Relaxed point defects in Ti4In2N (I41/amd)

Each is one defect in a periodic cell, named by the atoms that it adds and removes. Nearby atoms may have rearranged, and its site needn't be the most stable one. Unless it was free, the lattice is the bulk crystal's, which may come from another functional.

One interstitial H atom (HIn16N8Ti32, net moment 0.2 μB), relaxed in r2SCAN with the lattice free:
57
Lattice="-0.0006 -8.2406 0.0023 -8.2301 4.1197 -0.0029 2.0547 -2.0564 -13.2099" pbc="T T T"
Ti -2.071 -7.209 -12.039
In -4.127 -5.147 -12.003
In -0.007 -5.148 -12.038
Ti -6.182 -3.085 -12.043
Ti -2.069 -3.085 -12.039
In -4.126 -1.027 -12.008
In -0.011 -1.026 -12.039
Ti -6.182 1.032 -12.046
N -2.066 -7.208 -9.893
Ti -0.01 -7.208 -9.872
Ti -6.189 -5.149 -9.91
Ti -2.06 -5.149 -9.914
N -6.183 -3.089 -9.895
Ti -4.124 -3.091 -9.867
N -2.066 -3.089 -9.894
Ti -0.009 -3.088 -9.875
Ti -6.184 -1.029 -9.914
Ti -2.064 -1.028 -9.917
N -6.183 1.032 -9.898
Ti -4.124 1.035 -9.87
In -4.122 -1.028 -7.751
Ti -6.181 1.03 -7.752
Ti -2.064 -7.21 -7.747
In -4.122 -5.151 -7.749
In -0.008 -5.148 -7.748
Ti -6.181 -3.091 -7.749
Ti -2.065 -3.09 -7.749
In -0.009 -1.03 -7.749
Ti -0.01 -7.208 -5.436
In -6.182 -5.151 -5.441
In -2.066 -5.149 -5.436
Ti -4.124 -3.088 -5.439
Ti -0.011 -3.088 -5.428
In -6.182 -1.027 -5.442
In -2.066 -1.029 -5.437
Ti -4.122 1.032 -5.432
Ti -2.069 -7.21 -3.308
N -0.011 -7.21 -3.292
Ti -0.012 -5.153 -3.276
Ti -4.119 -5.146 -3.277
Ti -6.18 -3.09 -3.329
N -4.119 -3.09 -3.295
Ti -2.061 -3.09 -3.308
N -0.01 -3.09 -3.289
Ti -4.118 -1.033 -3.278
Ti -0.012 -1.026 -3.278
Ti -6.18 1.03 -3.334
N -4.12 1.03 -3.292
H -6.179 1.028 -1.536
Ti -4.083 -3.091 -1.153
Ti -4.159 1.028 -1.153
Ti -0.045 -7.212 -1.15
In -2.065 -5.152 -1.143
In -6.179 -5.03 -1.113
Ti 0.034 -3.092 -1.149
In -6.179 -1.153 -1.113
In -2.064 -1.031 -1.144
